Relaxed crystal structures

NdTaO4 (C2/c), relaxed in PBE:
{"group": "C2/c", "cell": {"a": 7.239, "b": 11.423, "c": 5.178, "beta": 130.33}, "sites": [["Nd", "4e", 0, 0.1311, 0.25], ["Ta", "4e", 0, 0.6007, 0.25], ["O", "8f", 0.1501, 0.2946, 0.6589], ["O", "8f", 0.2384, 0.4678, 0.1971]]}

LuTaO4 (C2/c), relaxed in PBE:
{"group": "C2/c", "cell": {"a": 6.972, "b": 10.965, "c": 5.063, "beta": 130.97}, "sites": [["Lu", "4e", 0, 0.1314, 0.25], ["Ta", "4e", 0, 0.6027, 0.25], ["O", "8f", 0.16, 0.29, 0.6593], ["O", "8f", 0.2468, 0.4678, 0.2171]]}

YbTaO4 (C2/c), relaxed in PBE:
{"group": "C2/c", "cell": {"a": 7.012, "b": 10.951, "c": 5.085, "beta": 130.95}, "sites": [["Yb", "4e", 0, 0.1307, 0.25], ["Ta", "4e", 0, 0.6035, 0.25], ["O", "8f", 0.1598, 0.2885, 0.662], ["O", "8f", 0.2444, 0.4693, 0.2124]]}

LuHfTaO6 (Pc), relaxed in PBE:
{"group": "Pc", "cell": {"a": 8.173, "b": 5.468, "c": 5.192, "beta": 110.88}, "sites": [["Lu", "2a", 0, 0.7521, 0.25], ["Ta", "2a", 0.338, 0.3041, 0.3755], ["Hf", "2a", 0.6901, 0.766, 0.5573], ["O", "2a", 0.1867, 0.4307, 0.574], ["O", "2a", 0.1698, 0.0828, 0.1727], ["O", "2a", 0.4733, 0.3774, 0.1274], ["O", "2a", 0.5166, 0.1276, 0.6485], ["O", "2a", 0.8221, 0.4743, 0.9052], ["O", "2a", 0.8313, 0.0321, 0.3941]]}

HfTa2O7 (Aem2), relaxed in PBE:
{"group": "Aem2", "cell": {"a": 4.838, "b": 15.578, "c": 5.526}, "sites": [["Hf", "4c", 0.2348, 0.25, 0], ["Ta", "8d", 0.2552, 0.0929, 0.4022], ["O", "4a", 0, 0, 0.0035], ["O", "8d", 0.9412, 0.1589, 0.2088], ["O", "4b", 0.5, 0, 0.315], ["O", "8d", 0.4163, 0.129, 0.0818], ["O", "4c", 0.3542, 0.25, 0.369]]}

LuHfTaO6 (C2/c), relaxed in PBE:
{"group": "C2/c", "cell": {"a": 5.484, "b": 16.323, "c": 5.159, "beta": 101.87}, "sites": [["Lu", "4e", 0, 0.5932, 0.25], ["Ta", "4e", 0, 0.9401, 0.25], ["Hf", "4e", 0, 0.227, 0.25], ["O", "8f", 0.2371, 0.9832, 0.0383], ["O", "8f", 0.1382, 0.1438, -0.0049], ["O", "8f", 0.6353, 0.1869, 0.0291]]}

LuTaO4 (P4/nbm), relaxed in PBE:
{"group": "P4/nbm", "origin": 1, "cell": {"a": 5.055, "c": 5.227}, "sites": [["Ta", "2a", 0, 0, 0], ["Lu", "2d", 0, 0.5, 0.5], ["O", "8m", 0.2328, 0.7328, 0.2265]]}

LuTaO4 (P21), relaxed in PBE:
{"group": "P2_1", "cell": {"a": 5.159, "b": 5.187, "c": 5.396, "beta": 98.65}, "sites": [["Ta", "2a", 0.2796, 0.042, 0.9577], ["Lu", "2a", 0.7245, 0.9616, 0.5391], ["O", "2a", 0.0451, 0.296, 0.0737], ["O", "2a", 0.8872, 0.6181, 0.3892], ["O", "2a", 0.4394, 0.7604, 0.2058], ["O", "2a", 0.5369, 0.2399, 0.2407]]}
